Relaxed point defects in Nd24O35C2 (P-1)

Each is one defect in a periodic cell, named by the atoms that it adds and removes. Nearby atoms may have rearranged, and its site needn't be the most stable one. Unless it was free, the lattice is the bulk crystal's, which may come from another functional.

One Nd vacancy (C6Nd71O105, net moment 1 μB), relaxed in r2SCAN:
182
Lattice="-5.6732 -9.935 -0.0076 -17.2995 -9.779 -0.0897 -4.2645 0.2591 -24.5126" pbc="T T T"
C -21.486 -9.508 -24.555
O -23.214 -12.87 -24.536
C -17.77 -9.566 -24.487
C -13.278 -9.938 -24.401
C -20.323 -9.735 -24.165
C -18.956 -9.746 -24.153
Nd -17.618 -13.918 -23.024
Nd -21.329 -13.817 -23.022
Nd -7.936 -4.138 -22.961
Nd -23.239 -17.183 -22.909
Nd -13.676 -7.382 -22.903
Nd -9.893 -7.305 -22.903
Nd -15.69 -10.767 -22.832
Nd -5.941 -0.949 -22.722
O -19.51 -15.115 -22.359
O -9.966 -5.092 -22.358
O -23.302 -14.977 -22.349
O -13.701 -11.861 -22.262
O -11.782 -8.575 -22.268
O -15.69 -8.474 -22.273
O -25.249 -17.958 -22.236
O -17.534 -11.839 -22.176
O -21.327 -11.744 -22.122
O -17.561 -14.088 -20.564
O -23.218 -17.238 -20.487
O -21.371 -13.969 -20.512
O -15.594 -10.708 -20.466
O -13.715 -7.408 -20.535
O -9.964 -7.345 -20.51
O -7.974 -4.158 -20.548
O -11.731 -10.808 -20.397
Nd -25.294 -18.158 -19.969
Nd -19.487 -15.12 -19.889
Nd -23.334 -14.986 -19.934
Nd -17.505 -11.895 -19.898
Nd -21.399 -11.754 -19.863
Nd -15.638 -8.461 -19.887
Nd -9.956 -5.158 -19.893
Nd -13.689 -11.878 -19.844
Nd -11.808 -8.542 -19.827
O -19.327 -10.495 -19.496
O -15.605 -12.961 -18.428
O -7.928 -6.372 -18.367
O -6.048 -3.097 -18.376
O -21.297 -16.232 -18.337
O -19.417 -13.133 -18.332
O -13.691 -9.644 -18.326
O -17.395 -9.548 -18.292
O -10.065 -9.505 -18.321
O -11.838 -6.336 -18.299
Nd -19.424 -10.707 -16.984
Nd -23.234 -17.281 -16.898
Nd -17.505 -14.104 -16.865
Nd -21.293 -14.038 -16.897
Nd -15.534 -10.792 -16.855
Nd -11.698 -10.767 -16.861
Nd -13.698 -7.45 -16.846
Nd -9.856 -7.502 -16.844
Nd -7.905 -4.206 -16.833
O -17.528 -11.835 -16.273
O -15.677 -8.554 -16.251
O -4.081 -1.984 -16.261
O -19.423 -15.182 -16.157
O -13.637 -11.914 -16.222
O -7.888 -8.637 -16.244
O -5.988 -5.301 -16.175
O -9.865 -5.25 -16.208
O -11.798 -8.563 -16.14
O -23.24 -17.325 -14.523
O -17.466 -14.076 -14.455
O -21.332 -14.006 -14.495
O -15.556 -10.782 -14.469
O -11.683 -10.823 -14.455
O -19.44 -10.71 -14.507
O -13.718 -7.477 -14.427
O -9.804 -7.508 -14.44
O -7.906 -4.203 -14.435
Nd -17.537 -11.841 -13.862
Nd -19.424 -15.168 -13.81
Nd -13.631 -11.908 -13.81
Nd -11.771 -8.585 -13.791
Nd -7.892 -8.64 -13.814
Nd -15.671 -8.544 -13.837
Nd -9.87 -5.273 -13.816
Nd -5.983 -5.317 -13.768
Nd -4.09 -1.997 -13.812
O -21.331 -16.261 -12.362
O -17.502 -9.632 -12.366
O -15.5 -13.019 -12.312
O -19.391 -12.947 -12.347
O -13.61 -9.724 -12.299
O -9.744 -9.748 -12.295
O -11.746 -6.394 -12.32
O -7.861 -6.442 -12.281
O -5.979 -3.122 -12.291
Nd -23.154 -17.374 -10.865
Nd -21.272 -14.058 -10.869
Nd -19.377 -10.758 -10.874
Nd -17.394 -14.113 -10.85
Nd -11.621 -10.867 -10.807
Nd -15.486 -10.82 -10.837
Nd -9.718 -7.551 -10.797
Nd -13.597 -7.511 -10.818
Nd -7.85 -4.242 -10.801
O -19.354 -15.208 -10.222
O -17.453 -11.881 -10.215
O -13.575 -11.949 -10.166
O -15.56 -8.579 -10.203
O -11.677 -8.626 -10.161
O -9.81 -5.319 -10.17
O -7.808 -8.679 -10.138
O -5.926 -5.362 -10.142
O -4.031 -2.054 -10.142
O -23.139 -17.383 -8.458
O -17.397 -14.117 -8.458
O -11.617 -10.871 -8.411
O -15.493 -10.819 -8.444
O -13.602 -7.514 -8.411
O -9.717 -7.546 -8.375
O -7.847 -4.259 -8.399
O -3.963 -4.289 -8.39
O -2.076 -0.989 -8.391
Nd -19.35 -15.194 -7.825
Nd -13.574 -11.954 -7.774
Nd -17.457 -11.885 -7.811
Nd -7.795 -8.705 -7.751
Nd -15.565 -8.601 -7.811
Nd -11.671 -8.649 -7.773
Nd -5.915 -5.359 -7.754
Nd -9.819 -5.302 -7.783
Nd -4.026 -2.06 -7.734
O -21.186 -16.287 -6.308
O -19.344 -12.99 -6.317
O -15.464 -13.046 -6.302
O -13.539 -9.808 -6.283
O -9.673 -9.801 -6.265
O -17.458 -9.71 -6.344
O -11.689 -6.389 -6.299
O -5.907 -3.178 -6.25
O -7.71 -6.502 -6.207
Nd -13.546 -7.48 -4.87
Nd -17.293 -14.193 -4.794
Nd -15.409 -10.903 -4.793
Nd -11.593 -10.904 -4.757
Nd -9.632 -7.604 -4.793
Nd -5.797 -7.609 -4.79
Nd -7.722 -4.333 -4.73
Nd -3.859 -4.33 -4.694
Nd -1.988 -1.039 -4.716
O -15.496 -8.624 -4.258
O -17.374 -11.961 -4.157
O -11.636 -8.633 -4.212
O -19.259 -15.226 -4.134
O -13.513 -12.046 -4.097
O -7.714 -8.729 -4.12
O -9.702 -5.384 -4.135
O -3.983 -2.084 -4.083
O -5.786 -5.415 -4.044
O -13.595 -7.492 -2.456
O -17.282 -14.201 -2.41
O -15.417 -10.858 -2.393
O -11.614 -10.876 -2.353
O -9.636 -7.647 -2.404
O -5.771 -7.639 -2.353
O -7.721 -4.371 -2.344
O -3.844 -4.307 -2.252
O -1.964 -1.051 -2.319
Nd -21.158 -18.481 -1.948
Nd -17.367 -12.034 -1.756
Nd -11.66 -8.556 -1.83
Nd -13.527 -12.128 -1.681
Nd -7.711 -8.683 -1.736
Nd -9.717 -5.4 -1.653
Nd -4.025 -2.104 -1.722
Nd -19.216 -15.244 -1.631
Nd -5.788 -5.418 -1.581
O -17.364 -16.429 -0.277
O -15.261 -13.423 -0.236
O -11.549 -13.095 -0.155
C -10.035 -9.564 -0.191
O -7.644 -6.651 -0.091
O -3.847 -6.451 -0.098
